Relaxed structures from a DFT study of interstitial H in amorphous In-Ga-Zn oxide (In:Ga:Zn = 5:1:6)

They can include metastable forms and reference structures, such as a clean host or a free molecule. Learned potentials proposed many of the starting structures, and made any amorphous part.

A periodic cell (Ga6HIn30O90Zn36, charge +1), relaxed in r2SCAN:
163
Lattice="12.6607 0 0 0 12.6607 0 0 0 12.6607" pbc="T T T"
O 7.819 0.286 0.102
O 10.057 3.844 0.121
Zn 2.421 2.163 0.227
Zn 0.445 7.02 0.157
O 5.675 7.047 0.297
O 2.177 11.914 0.277
O 3.21 4.026 0.43
O 11.254 7.939 0.512
Zn 5.164 2.772 0.613
O 6.827 3.704 0.597
In 3.82 6.048 0.568
In 2.544 9.817 0.674
O 6.892 9.521 0.844
In 6.118 11.452 0.866
In 6.855 5.673 1.336
In 11.702 0.12 1.355
O 3.228 7.847 1.44
O 11.883 2.292 1.578
O 8.617 6.937 1.565
Zn 5.12 8.554 1.645
O 4.402 10.429 1.599
O 11.755 10.547 1.584
Zn 9.72 10.628 1.644
Ga 10.28 3.225 1.875
Zn 8.176 0.766 2.108
O 2.319 1.836 2.115
O 0.61 6.626 2.067
Zn 2.385 12.529 2.195
O 4.791 5.2 2.288
O 9.892 12.507 2.338
Zn 7.699 8.475 2.365
O 8.753 2.496 2.498
Zn 11.643 7.806 2.479
O 5.3 2.489 2.553
O 6.522 12.514 2.637
O 2.031 10.006 2.667
In 3.414 3.604 2.882
O 0.445 12.567 2.875
O 10.78 4.615 2.969
Zn 12.651 5.066 2.983
Zn 7.118 3.297 3.122
O 8.627 9.978 3.142
Zn 9.405 5.958 3.248
O 5.989 7.775 3.195
O 7.539 5.194 3.291
In 2.116 7.798 3.254
In 0.492 2.019 3.415
In 0.198 10.484 3.446
O 1.437 3.917 3.627
Zn 3.995 10.43 3.607
Zn 4.873 6.29 3.893
O 3.493 12.332 3.852
In 5.109 1.032 4.048
O 10.398 7.505 3.971
O 0.219 8.399 4.02
Zn 7.365 11.277 4.007
O 2.943 6.016 4.132
O 11.206 2.032 4.394
In 10.376 0.126 4.462
O 11.067 10.755 4.546
O 3.624 8.721 4.598
O 5.763 10.526 4.736
O 8.366 0.084 4.816
O 3.875 2.712 4.893
O 6.854 2.583 4.971
Zn 5.827 8.61 4.998
In 9.509 9.212 4.993
Zn 10.593 3.788 5.068
O 12.445 5.178 5.137
Zn 7.637 6.076 5.094
O 1.001 1.195 5.3
Ga 1.69 5.292 5.25
O 7.757 8.01 5.356
Zn 2.288 12.362 5.413
O 9.31 5.185 5.508
O 1.27 10.66 5.481
In 11.943 7.128 5.592
Zn 5.396 3.662 5.676
O 5.727 5.609 5.654
Ga 7.547 1.219 5.993
O 5.816 0.42 6.087
Zn 2.294 2.313 6.218
O 1.38 7.093 6.28
In 2.466 9.026 6.299
In 12.097 10.691 6.475
Zn 5.452 11.193 6.534
Zn 12.148 1.405 6.609
O 11.152 8.794 6.583
O 8.633 10.369 6.606
O 10.991 12.473 6.609
O 2.012 4.188 6.684
O 3.041 0.654 7.04
O 10.939 3.015 6.984
O 5.543 8.211 7.057
Zn 7.519 8.883 7.241
O 3.657 10.619 7.163
Ga 5.329 6.417 7.274
Zn 9.446 5.472 7.391
Zn 4.814 1.325 7.521
O 8.394 1.151 7.627
O 5.29 3.266 7.63
In 12.598 4.098 7.745
O 11.325 6.006 7.733
In 9.261 11.865 7.912
O 0.733 2.151 7.967
Zn 3.379 4.161 8.126
O 8.693 7.455 8.062
O 3.761 6.047 8.152
Zn 1.735 6.752 8.223
O 6.221 10.543 8.263
O 0.536 10.995 8.3
O 2.575 8.495 8.404
O 8.49 4.144 8.498
In 2.591 11.896 8.529
In 10.728 8.079 8.566
In 9.839 2.488 8.744
Ga 6.682 3.882 8.75
O 6.267 5.733 8.803
In 4.538 9.319 8.79
O 10.401 10.114 9.127
O 1.138 5.166 9.165
O 4.843 0.575 9.303
O 10.718 0.182 9.353
O 0.035 7.827 9.404
Ga 11.784 11.356 9.46
Zn 1.566 2.024 9.639
O 3.184 3.24 9.784
O 11.404 3.696 9.8
In 7.823 6.819 9.831
In 6.306 11.915 9.825
O 8.319 11.708 9.938
Zn 4.58 6.467 9.972
In 11.947 5.817 10.063
O 5.65 8.085 10.122
In 1.387 9.258 10.085
O 3.172 10.474 10.113
O 2.056 0.277 10.263
O 10.203 6.862 10.346
O 6.448 3.11 10.379
Zn 4.715 2.212 10.456
Zn 9.097 10.018 10.696
O 9.246 2.087 10.75
O 12.626 10.752 10.975
In 2.042 4.526 11.12
O 3.23 6.221 11.233
O 8.243 8.428 11.191
In 9.624 0.126 11.309
O 1.076 2.61 11.535
Zn 3.613 12.267 11.463
O 8 5.701 11.598
O 5.393 11.443 11.607
Zn 0.766 12.455 11.621
In 8.164 3.624 11.662
In 11.678 2.944 11.807
O 0.209 5.35 11.896
Zn 6.398 8.561 11.868
O 11.657 0.676 12.007
O 4.192 1.486 12.21
O 1.205 8.731 12.168
In 9.523 7.068 12.342
O 9.903 10.864 12.29
H 7.269 0.988 12.387
Zn 11.812 9.735 12.47

A periodic cell (Ga6HIn30O90Zn36, charge +1), relaxed in HSE06:
163
Lattice="12.6607 0 0 0 12.6607 0 0 0 12.6607" pbc="T T T"
O 7.878 0.266 0.071
O 10.072 3.689 0.121
Zn 0.442 7.041 0.143
Zn 2.415 2.258 0.282
O 5.694 6.957 0.31
O 2.198 11.903 0.263
O 11.237 7.959 0.482
O 6.878 3.653 0.597
O 2.873 4.169 0.602
In 3.811 6.021 0.593
In 2.557 9.809 0.669
Zn 5.359 2.54 0.756
O 6.875 9.454 0.797
In 6.126 11.375 0.857
In 11.697 0.117 1.375
In 6.858 5.6 1.363
O 3.237 7.83 1.441
O 8.607 6.905 1.548
O 11.91 2.242 1.648
Zn 5.127 8.503 1.626
O 4.41 10.388 1.59
Zn 9.722 10.631 1.642
O 11.75 10.557 1.577
Ga 10.309 3.175 1.892
Zn 8.169 0.771 2.057
O 0.593 6.645 2.055
O 2.377 1.813 2.159
Zn 2.381 12.507 2.183
O 4.802 5.152 2.295
O 9.885 12.503 2.34
Zn 11.643 7.82 2.444
Zn 7.689 8.442 2.355
O 8.787 2.463 2.552
O 2.022 10.009 2.642
O 6.516 12.498 2.573
O 5.386 2.484 2.673
In 3.393 3.621 2.877
O 10.802 4.599 2.934
Zn 0.024 5.049 2.94
O 0.458 12.554 2.867
O 8.602 9.97 3.121
In 2.115 7.798 3.235
O 5.974 7.767 3.209
Zn 7.225 3.286 3.3
O 7.559 5.198 3.299
Zn 9.435 5.946 3.254
In 0.514 1.987 3.44
In 0.198 10.493 3.436
Zn 3.991 10.406 3.594
O 1.426 3.886 3.655
Zn 4.853 6.277 3.893
O 10.402 7.538 3.938
O 3.477 12.303 3.866
O 0.231 8.422 3.982
Zn 7.346 11.297 3.973
In 5.028 1.015 4.07
O 2.914 6.007 4.109
In 10.336 0.131 4.463
O 11.233 2.001 4.454
O 11.054 10.769 4.524
O 3.597 8.713 4.594
O 5.756 10.544 4.733
O 8.332 0.101 4.822
O 3.882 2.731 4.901
Zn 10.64 3.807 5.048
Zn 5.842 8.63 4.996
In 9.507 9.227 4.967
O 12.437 5.224 5.09
Zn 7.627 6.076 5.098
O 6.991 2.745 5.162
Ga 1.673 5.29 5.249
O 1.017 1.178 5.314
O 7.778 8.017 5.329
Zn 2.288 12.341 5.446
O 9.343 5.215 5.453
In 11.97 7.172 5.514
O 1.237 10.652 5.47
Zn 5.389 3.678 5.718
O 5.717 5.645 5.673
Ga 7.548 1.243 6.016
O 5.792 0.489 6.055
Zn 2.287 2.32 6.224
O 1.371 7.106 6.258
In 2.441 9.036 6.28
O 11.175 8.791 6.55
In 12.072 10.706 6.45
Zn 5.415 11.238 6.513
Zn 12.123 1.417 6.586
O 8.659 10.35 6.624
O 10.967 12.47 6.598
O 1.986 4.196 6.69
O 10.924 3.047 6.997
O 3.041 0.67 7.074
O 5.585 8.249 7.062
O 3.602 10.653 7.114
Zn 7.565 8.835 7.216
Zn 9.505 5.457 7.327
Ga 5.338 6.462 7.295
O 8.403 1.137 7.642
Zn 4.807 1.358 7.557
O 5.257 3.317 7.672
In 12.599 4.079 7.782
O 11.356 5.978 7.767
In 9.258 11.857 7.921
O 0.711 2.145 7.978
O 8.757 7.419 8.02
Zn 3.329 4.222 8.176
O 3.769 6.088 8.153
Zn 1.697 6.78 8.21
O 6.146 10.642 8.253
O 0.507 11.005 8.268
O 2.562 8.524 8.371
O 8.478 4.211 8.507
In 10.774 8.067 8.525
In 2.528 11.896 8.517
In 9.793 2.523 8.721
Ga 6.658 3.942 8.758
O 6.29 5.802 8.827
In 4.507 9.379 8.757
O 10.397 10.059 9.128
O 1.143 5.168 9.169
O 4.902 0.678 9.35
O 10.715 0.114 9.357
O 0.06 7.827 9.387
Ga 11.772 11.294 9.452
Zn 1.586 2.049 9.644
O 3.16 3.285 9.833
O 11.381 3.69 9.795
In 8.024 6.652 9.783
In 6.294 11.951 9.828
O 8.298 11.673 9.93
In 11.944 5.814 10.042
Zn 4.55 6.525 9.98
In 1.411 9.248 10.087
O 3.141 10.514 10.067
O 5.457 8.196 10.163
O 2.061 0.298 10.257
O 10.231 6.886 10.34
O 6.472 3.17 10.384
Zn 4.729 2.303 10.489
O 9.235 2.042 10.698
Zn 9.052 9.968 10.67
O 12.641 10.731 10.96
O 8.207 8.344 11.112
In 1.984 4.549 11.173
In 9.637 0.083 11.275
O 3.256 6.155 11.264
O 1.052 2.61 11.548
Zn 3.61 12.355 11.466
O 8.109 5.633 11.587
O 5.395 11.589 11.633
Zn 0.776 12.434 11.609
In 8.191 3.568 11.665
In 11.661 2.88 11.751
Zn 6.384 8.446 11.825
O 0.16 5.391 11.873
O 11.648 0.643 12.025
O 1.26 8.724 12.147
H 7.302 0.895 12.288
O 4.193 1.607 12.26
In 9.509 7.092 12.341
O 9.889 10.814 12.259
Zn 11.767 9.76 12.449

A periodic cell (Ga6HIn30O90Zn36, net moment 1 μB), relaxed in r2SCAN:
163
Lattice="12.6607 0 0 0 12.6607 0 0 0 12.6607" pbc="T T T"
O 7.751 0.241 0.112
O 10.057 3.811 0.162
Zn 0.455 7.062 0.172
Zn 2.435 2.234 0.253
O 5.689 7.013 0.305
O 2.183 11.927 0.289
O 11.247 7.945 0.524
O 6.89 3.622 0.62
O 2.865 4.172 0.585
In 3.812 6.046 0.587
Zn 5.487 2.355 0.688
In 2.592 9.839 0.679
O 6.9 9.492 0.829
In 6.222 11.482 0.814
In 6.862 5.611 1.318
In 11.693 0.098 1.396
O 3.258 7.866 1.451
O 11.883 2.258 1.635
O 8.615 6.915 1.575
Zn 5.15 8.572 1.634
O 4.453 10.463 1.606
O 11.738 10.528 1.625
Zn 9.688 10.629 1.656
Zn 8.179 0.807 1.917
Ga 10.289 3.207 1.909
O 2.351 1.812 2.13
O 0.608 6.653 2.083
Zn 2.404 12.511 2.211
O 4.821 5.179 2.276
Zn 7.697 8.458 2.364
O 9.876 12.499 2.372
Zn 11.645 7.828 2.492
O 8.805 2.443 2.611
O 5.348 2.479 2.597
O 2.039 10.024 2.667
O 6.525 12.547 2.662
In 3.424 3.601 2.818
O 0.465 12.557 2.89
O 10.795 4.61 2.991
Zn 0.016 5.065 2.965
Zn 7.178 3.275 3.205
Zn 9.416 5.962 3.242
O 5.985 7.78 3.207
O 8.61 9.965 3.16
O 7.558 5.18 3.295
In 2.131 7.82 3.257
In 0.518 2.008 3.426
In 0.203 10.492 3.473
O 1.45 3.914 3.64
Zn 4.039 10.438 3.601
Zn 4.884 6.278 3.88
O 3.502 12.325 3.882
O 10.405 7.504 3.989
O 0.232 8.413 4.034
Zn 7.363 11.312 3.981
In 5.124 1.014 4.073
O 2.95 6.028 4.123
In 10.335 0.142 4.472
O 11.247 2.018 4.467
O 3.627 8.742 4.607
O 11.057 10.765 4.569
O 5.781 10.537 4.763
O 8.358 0.031 4.945
O 3.877 2.715 4.871
O 6.853 2.587 5.034
Zn 5.837 8.617 5.005
In 9.504 9.217 5.01
Zn 10.621 3.799 5.067
O 12.451 5.187 5.137
Zn 7.636 6.061 5.104
Ga 1.702 5.273 5.232
O 1.033 1.195 5.307
O 7.763 7.994 5.367
Zn 2.304 12.35 5.441
O 9.293 5.15 5.539
O 1.253 10.668 5.508
In 11.975 7.144 5.598
Zn 5.363 3.655 5.717
O 5.719 5.608 5.657
O 5.798 0.435 6.14
Ga 7.534 1.217 6.058
Zn 2.331 2.321 6.199
O 1.4 7.092 6.281
In 2.462 9.036 6.304
In 12.075 10.719 6.5
Zn 12.15 1.427 6.572
O 11.169 8.799 6.594
Zn 5.449 11.195 6.558
O 10.973 12.498 6.629
O 2.01 4.186 6.688
O 8.651 10.323 6.671
O 10.933 3.042 7.004
O 3.023 0.66 7.07
H 7.601 3.708 7.141
O 5.552 8.222 7.069
O 3.635 10.636 7.169
Ga 5.333 6.425 7.28
Zn 7.52 8.846 7.262
Zn 9.514 5.47 7.399
Zn 4.786 1.32 7.577
O 8.391 1.166 7.693
O 5.154 3.275 7.669
In 12.621 4.097 7.748
O 11.37 6.019 7.739
In 9.243 11.86 7.943
O 0.717 2.143 7.987
O 8.72 7.429 8.062
Zn 3.329 4.178 8.193
O 3.767 6.059 8.161
Zn 1.751 6.756 8.225
O 6.186 10.582 8.297
O 0.495 11.024 8.332
O 2.553 8.509 8.408
In 2.543 11.903 8.546
In 10.732 8.096 8.574
Ga 6.701 3.872 8.671
O 8.622 4.238 8.7
In 9.915 2.425 8.777
O 6.293 5.727 8.789
In 4.516 9.342 8.811
O 1.154 5.176 9.171
O 10.397 10.117 9.157
O 10.665 0.193 9.385
O 4.832 0.61 9.369
O 0.015 7.84 9.434
Ga 11.749 11.389 9.512
Zn 1.544 2.044 9.672
O 11.443 3.687 9.801
In 7.909 6.707 9.833
O 3.15 3.264 9.867
In 6.282 11.933 9.886
Zn 4.585 6.464 9.979
O 8.293 11.675 9.962
In 11.948 5.816 10.059
O 5.594 8.1 10.131
In 1.365 9.272 10.102
O 3.13 10.489 10.107
O 2.037 0.293 10.289
O 6.488 3.115 10.31
O 10.188 6.833 10.347
Zn 4.735 2.279 10.478
Zn 9.074 9.98 10.702
O 9.367 2.092 10.804
O 12.617 10.761 11.002
In 1.974 4.545 11.194
O 3.256 6.179 11.244
O 8.229 8.37 11.167
In 9.448 0.099 11.444
Zn 3.603 12.3 11.471
O 1.022 2.592 11.57
O 8.014 5.649 11.646
O 5.322 11.381 11.613
In 8.164 3.556 11.656
Zn 0.752 12.468 11.658
In 11.593 2.842 11.78
O 0.171 5.424 11.9
Zn 6.39 8.523 11.853
O 11.599 0.617 12.044
O 4.199 1.538 12.237
O 1.236 8.753 12.186
O 9.894 10.78 12.309
In 9.526 7.056 12.359
Zn 11.776 9.754 12.489

A periodic cell (Ga6HIn30O90Zn36, net moment 1 μB), relaxed in HSE06:
163
Lattice="12.6607 0 0 0 12.6607 0 0 0 12.6607" pbc="T T T"
O 7.789 0.182 0.114
O 10.071 3.695 0.152
Zn 0.468 7.086 0.16
Zn 2.42 2.255 0.281
O 5.703 6.961 0.318
O 2.188 11.919 0.286
O 11.24 7.954 0.498
O 6.883 3.642 0.615
O 2.844 4.183 0.629
In 3.818 6.03 0.612
Zn 5.467 2.388 0.727
In 2.608 9.841 0.683
O 6.886 9.463 0.803
In 6.23 11.452 0.805
In 11.692 0.1 1.411
In 6.857 5.595 1.365
O 3.266 7.853 1.456
O 8.612 6.901 1.564
Zn 5.155 8.551 1.63
O 4.46 10.443 1.603
O 11.737 10.54 1.616
Zn 9.689 10.644 1.65
O 11.901 2.225 1.679
Zn 8.179 0.786 1.912
Ga 10.307 3.171 1.914
O 0.605 6.667 2.071
O 2.36 1.808 2.155
Zn 2.4 12.505 2.213
O 4.807 5.164 2.307
Zn 7.694 8.448 2.353
O 9.887 12.498 2.386
Zn 11.648 7.837 2.461
O 8.805 2.429 2.594
O 5.361 2.48 2.633
O 6.509 12.537 2.639
O 2.034 10.028 2.653
In 3.414 3.595 2.845
Zn 0.035 5.06 2.939
O 0.467 12.55 2.89
O 10.809 4.596 2.957
O 8.601 9.964 3.148
In 2.131 7.826 3.244
O 5.98 7.771 3.217
Zn 7.21 3.263 3.253
O 7.571 5.176 3.303
Zn 9.439 5.948 3.253
In 0.523 1.991 3.444
In 0.204 10.501 3.462
Zn 4.042 10.434 3.598
O 1.444 3.897 3.655
Zn 4.851 6.285 3.9
O 3.503 12.321 3.892
O 10.411 7.531 3.96
O 0.24 8.434 3.999
Zn 7.352 11.319 3.968
In 5.102 1.013 4.074
O 2.915 6.04 4.129
In 10.322 0.139 4.483
O 11.25 1.999 4.491
O 3.609 8.74 4.604
O 11.055 10.769 4.559
O 5.78 10.54 4.765
O 8.348 0.038 4.941
O 3.886 2.723 4.881
Zn 5.861 8.628 5.007
In 9.508 9.227 4.989
O 6.894 2.633 5.087
Zn 10.653 3.806 5.056
O 12.442 5.234 5.089
Zn 7.625 6.052 5.106
Ga 1.679 5.283 5.242
O 1.036 1.189 5.317
O 7.79 7.992 5.348
O 9.322 5.172 5.491
In 11.994 7.184 5.532
O 1.232 10.663 5.501
Zn 2.307 12.342 5.458
Zn 5.374 3.661 5.742
O 5.713 5.629 5.679
O 5.783 0.468 6.121
Ga 7.53 1.221 6.06
Zn 2.331 2.328 6.189
O 1.382 7.11 6.272
In 2.449 9.043 6.29
In 12.063 10.719 6.484
Zn 5.423 11.22 6.547
Zn 12.141 1.423 6.577
O 11.187 8.79 6.575
O 10.963 12.485 6.627
O 1.974 4.187 6.692
O 8.67 10.309 6.678
O 10.928 3.053 7.019
O 3.014 0.673 7.097
O 5.593 8.24 7.076
O 3.593 10.661 7.132
Zn 7.572 8.795 7.239
H 7.681 3.737 7.265
Zn 9.568 5.468 7.344
Ga 5.339 6.452 7.304
Zn 4.78 1.334 7.594
O 8.405 1.151 7.682
O 5.132 3.305 7.687
In 12.617 4.073 7.794
O 11.403 5.988 7.775
In 9.235 11.851 7.946
O 0.691 2.131 8.012
O 8.781 7.395 8.042
Zn 3.296 4.218 8.211
O 3.772 6.085 8.169
Zn 1.7 6.785 8.223
O 6.126 10.648 8.298
O 0.469 11.034 8.309
O 2.553 8.528 8.38
In 2.494 11.902 8.532
In 10.782 8.078 8.553
Ga 6.651 3.912 8.698
O 8.616 4.265 8.667
In 9.882 2.435 8.765
O 6.311 5.776 8.812
In 4.494 9.388 8.785
O 1.159 5.169 9.18
O 10.395 10.07 9.153
O 10.648 0.144 9.396
O 4.883 0.673 9.393
O 0.059 7.831 9.412
Ga 11.732 11.345 9.502
Zn 1.563 2.053 9.681
O 11.419 3.678 9.812
In 8.042 6.602 9.799
O 3.138 3.285 9.883
O 8.272 11.645 9.949
In 6.269 11.946 9.898
Zn 4.547 6.516 9.99
In 11.958 5.805 10.063
In 1.389 9.266 10.104
O 3.105 10.518 10.065
O 5.447 8.184 10.172
O 2.03 0.296 10.282
O 6.487 3.168 10.336
O 10.241 6.87 10.354
Zn 4.736 2.318 10.498
Zn 9.046 9.944 10.678
O 9.322 2.057 10.763
O 12.618 10.734 10.984
O 8.204 8.312 11.111
In 1.967 4.546 11.217
O 3.269 6.137 11.284
In 9.445 0.067 11.415
Zn 3.598 12.355 11.476
O 1.01 2.605 11.583
O 8.118 5.604 11.616
O 5.31 11.443 11.626
Zn 0.755 12.432 11.647
In 11.588 2.789 11.745
In 8.172 3.523 11.68
Zn 6.382 8.46 11.829
O 0.184 5.45 11.889
O 11.595 0.593 12.058
O 1.297 8.754 12.169
O 4.188 1.585 12.255
O 9.88 10.748 12.283
In 9.515 7.077 12.354
Zn 11.738 9.771 12.474

A periodic cell (Ga6HIn30O90Zn36, charge -1), relaxed in r2SCAN:
163
Lattice="12.6607 0 0 0 12.6607 0 0 0 12.6607" pbc="T T T"
O 7.787 0.212 0.11
O 10.054 3.781 0.146
Zn 0.485 7.085 0.176
Zn 2.433 2.225 0.253
O 5.706 7.008 0.322
O 2.201 11.932 0.289
O 11.267 7.958 0.53
Zn 5.468 2.355 0.649
O 6.893 3.592 0.577
O 2.862 4.167 0.617
In 3.833 6.036 0.599
In 2.626 9.846 0.671
O 6.927 9.472 0.8
In 6.249 11.461 0.812
In 6.913 5.595 1.268
In 11.682 0.101 1.419
O 3.272 7.862 1.454
O 8.633 6.948 1.598
Zn 5.17 8.558 1.626
O 4.481 10.449 1.617
O 11.722 10.539 1.63
O 11.869 2.252 1.655
Zn 9.667 10.637 1.657
Zn 8.176 0.818 1.906
Ga 10.274 3.211 1.898
O 2.335 1.803 2.126
O 0.615 6.67 2.086
Zn 2.407 12.506 2.219
O 4.85 5.167 2.274
Zn 7.687 8.468 2.386
O 9.865 12.502 2.393
O 5.32 2.461 2.547
Zn 11.653 7.84 2.497
O 8.794 2.451 2.614
O 2.04 10.042 2.651
O 6.54 12.542 2.657
In 3.425 3.596 2.807
Zn 0.011 5.075 2.944
O 0.465 12.559 2.901
O 10.789 4.618 2.969
Zn 7.139 3.282 3.159
Zn 9.42 5.977 3.25
O 5.981 7.797 3.229
O 8.602 9.98 3.174
O 7.568 5.179 3.275
In 2.144 7.832 3.255
In 0.517 2.016 3.428
In 0.203 10.498 3.473
O 1.444 3.924 3.621
Zn 4.065 10.449 3.607
Zn 4.905 6.263 3.874
O 3.522 12.335 3.885
O 10.411 7.52 3.99
O 0.242 8.428 4.034
Zn 7.371 11.341 4.008
In 5.148 1.036 4.081
O 2.959 6.035 4.115
In 10.319 0.155 4.492
O 11.246 2.029 4.496
O 3.621 8.762 4.604
O 11.053 10.777 4.574
O 3.859 2.727 4.844
O 5.793 10.545 4.779
O 6.76 2.507 4.938
O 8.35 0.058 4.996
Zn 5.848 8.623 5.029
In 9.502 9.225 5.024
Zn 10.634 3.824 5.053
O 12.44 5.209 5.09
Zn 7.637 6.052 5.11
Ga 1.694 5.28 5.209
O 1.03 1.214 5.306
O 7.775 7.99 5.376
Zn 2.305 12.368 5.43
O 9.307 5.166 5.539
O 1.25 10.686 5.502
In 11.974 7.151 5.6
O 5.726 5.599 5.652
Zn 5.356 3.635 5.755
Ga 7.52 1.272 6.098
O 5.804 0.445 6.2
Zn 2.343 2.339 6.188
O 1.399 7.096 6.266
In 2.453 9.051 6.294
In 12.077 10.73 6.502
Zn 12.139 1.452 6.577
O 11.181 8.809 6.595
Zn 5.459 11.208 6.574
O 10.985 12.511 6.635
O 1.96 4.198 6.674
O 8.659 10.324 6.692
O 10.907 3.094 7.019
O 2.995 0.658 7.065
H 7.359 3.46 7.104
O 5.562 8.214 7.067
O 3.636 10.642 7.162
Ga 5.343 6.414 7.285
Zn 7.538 8.83 7.298
Zn 9.536 5.405 7.407
Zn 4.746 1.344 7.591
O 8.441 1.184 7.705
O 4.974 3.283 7.66
O 11.395 6.023 7.728
In 12.63 4.108 7.759
In 9.256 11.878 7.95
O 0.699 2.147 7.989
O 8.752 7.431 8.069
Zn 3.289 4.196 8.203
O 3.762 6.08 8.154
Zn 1.762 6.762 8.212
O 6.185 10.567 8.303
O 0.491 11.003 8.338
O 2.528 8.53 8.387
Ga 6.793 3.85 8.533
In 2.535 11.907 8.543
In 10.746 8.081 8.572
In 9.871 2.541 8.793
O 6.302 5.712 8.779
In 4.497 9.341 8.799
O 8.712 4.438 8.952
O 1.175 5.186 9.177
O 10.396 10.085 9.172
O 10.672 0.149 9.418
O 4.8 0.592 9.378
O 0.023 7.837 9.445
Ga 11.748 11.349 9.526
Zn 1.522 2.048 9.68
O 11.493 3.683 9.814
In 8.07 6.492 9.806
O 3.118 3.26 9.886
In 6.265 11.923 9.884
Zn 4.626 6.425 9.97
O 8.277 11.656 9.956
In 11.98 5.813 10.081
In 1.375 9.27 10.104
O 3.122 10.508 10.099
O 6.523 3.11 10.204
O 5.461 8.138 10.176
O 2.003 0.291 10.283
Zn 4.757 2.323 10.419
O 10.234 6.829 10.392
Zn 9.034 9.942 10.676
O 9.386 2.075 10.797
O 12.622 10.74 11.02
O 8.213 8.305 11.095
In 1.984 4.533 11.216
O 3.309 6.125 11.253
In 9.463 0.068 11.418
Zn 3.605 12.34 11.445
O 1.008 2.583 11.591
In 8.161 3.556 11.595
O 5.316 11.413 11.628
O 8.024 5.65 11.75
Zn 0.753 12.452 11.672
In 11.581 2.807 11.774
Zn 6.4 8.476 11.816
O 0.206 5.441 11.921
O 11.596 0.59 12.064
O 4.186 1.568 12.183
O 1.292 8.745 12.178
O 9.87 10.734 12.299
In 9.52 7.114 12.376
Zn 11.745 9.766 12.49

A periodic cell (Ga6HIn30O90Zn36, charge -1), relaxed in HSE06:
163
Lattice="12.6607 0 0 0 12.6607 0 0 0 12.6607" pbc="T T T"
O 7.816 0.177 0.109
O 10.07 3.693 0.13
Zn 0.498 7.111 0.173
Zn 2.413 2.25 0.267
O 5.715 6.977 0.338
O 2.209 11.925 0.287
O 11.263 7.968 0.508
O 6.887 3.608 0.566
O 2.836 4.181 0.647
In 3.835 6.026 0.621
Zn 5.45 2.383 0.672
In 2.642 9.848 0.682
O 6.911 9.458 0.796
In 6.253 11.445 0.81
In 6.923 5.587 1.278
In 11.681 0.107 1.434
O 3.282 7.849 1.473
O 8.639 6.939 1.582
Zn 5.172 8.545 1.636
O 4.485 10.438 1.62
O 11.718 10.551 1.631
O 11.881 2.226 1.697
Zn 9.668 10.655 1.665
Zn 8.181 0.802 1.904
Ga 10.291 3.187 1.895
O 2.332 1.804 2.138
O 0.61 6.687 2.082
Zn 2.406 12.507 2.22
O 4.834 5.148 2.289
Zn 7.689 8.458 2.38
O 9.876 12.507 2.412
Zn 11.655 7.849 2.479
O 5.319 2.459 2.566
O 8.79 2.451 2.585
O 2.032 10.046 2.642
O 6.533 12.535 2.641
In 3.414 3.585 2.82
O 10.799 4.609 2.94
Zn 0.027 5.074 2.923
O 0.468 12.554 2.901
Zn 7.156 3.279 3.18
O 5.982 7.79 3.244
O 8.599 9.976 3.174
O 7.572 5.181 3.264
Zn 9.439 5.966 3.252
In 2.14 7.842 3.253
In 0.518 2.004 3.443
In 0.204 10.508 3.469
O 1.441 3.912 3.632
Zn 4.069 10.454 3.612
Zn 4.878 6.263 3.876
O 3.53 12.342 3.895
O 10.416 7.538 3.976
O 0.246 8.448 4.014
Zn 7.364 11.345 3.999
In 5.141 1.047 4.09
O 2.931 6.053 4.124
In 10.312 0.152 4.509
O 11.245 2.012 4.515
O 3.603 8.77 4.605
O 11.054 10.783 4.573
O 5.795 10.548 4.787
O 6.761 2.508 4.949
O 3.861 2.73 4.85
O 8.346 0.06 4.993
Zn 10.651 3.829 5.049
Zn 5.866 8.633 5.033
In 9.51 9.234 5.016
O 12.439 5.251 5.051
Zn 7.622 6.053 5.095
Ga 1.678 5.283 5.21
O 1.032 1.212 5.312
O 7.799 7.994 5.369
Zn 2.308 12.367 5.442
O 9.304 5.169 5.505
O 1.236 10.686 5.504
In 11.993 7.184 5.561
O 5.72 5.61 5.662
Zn 5.357 3.635 5.772
Ga 7.514 1.264 6.101
O 5.793 0.462 6.2
Zn 2.338 2.344 6.186
O 1.389 7.121 6.261
In 2.445 9.058 6.289
In 12.071 10.728 6.494
Zn 12.134 1.452 6.585
O 11.191 8.807 6.584
Zn 5.439 11.221 6.575
O 10.986 12.499 6.641
O 1.933 4.204 6.674
O 8.683 10.322 6.706
O 10.912 3.108 7.022
O 2.98 0.66 7.094
H 7.336 3.418 7.127
O 5.592 8.222 7.072
O 3.609 10.652 7.143
Ga 5.345 6.428 7.294
Zn 7.58 8.798 7.28
Zn 9.555 5.446 7.367
Zn 4.735 1.347 7.612
O 8.464 1.18 7.688
O 4.954 3.299 7.671
O 11.416 6.019 7.73
In 12.624 4.099 7.791
O 0.682 2.151 8.005
In 9.261 11.88 7.96
O 8.788 7.408 8.067
Zn 3.268 4.223 8.213
O 3.767 6.096 8.159
Zn 1.733 6.779 8.205
O 6.14 10.603 8.315
O 0.473 10.993 8.328
O 2.538 8.538 8.375
Ga 6.766 3.872 8.542
In 2.495 11.889 8.534
In 10.781 8.059 8.558
In 9.824 2.595 8.764
O 6.316 5.737 8.78
In 4.489 9.359 8.786
O 8.71 4.46 8.901
O 1.174 5.184 9.18
O 10.395 10.027 9.186
O 10.667 0.076 9.445
O 4.844 0.636 9.404
O 0.055 7.829 9.434
Ga 11.74 11.283 9.532
Zn 1.542 2.049 9.683
O 11.467 3.695 9.809
In 8.12 6.456 9.796
O 3.109 3.278 9.897
O 8.258 11.64 9.946
In 6.253 11.923 9.898
Zn 4.613 6.452 9.973
In 11.992 5.814 10.087
In 1.407 9.25 10.114
O 3.115 10.519 10.066
O 6.53 3.152 10.219
O 5.399 8.176 10.198
O 1.996 0.285 10.275
Zn 4.761 2.356 10.431
O 10.262 6.84 10.392
Zn 9.017 9.924 10.665
O 9.368 2.06 10.751
O 12.633 10.7 11.021
O 8.205 8.274 11.08
In 1.982 4.539 11.229
O 3.343 6.079 11.282
In 9.459 0.052 11.393
Zn 3.604 12.385 11.449
O 0.99 2.6 11.589
In 8.169 3.534 11.609
O 5.311 11.456 11.645
In 11.568 2.76 11.72
O 8.084 5.623 11.733
Zn 0.757 12.415 11.664
Zn 6.399 8.435 11.813
O 0.227 5.473 11.907
O 11.596 0.573 12.079
O 4.172 1.61 12.192
O 1.384 8.724 12.16
O 9.854 10.725 12.289
In 9.52 7.119 12.365
Zn 11.691 9.786 12.486
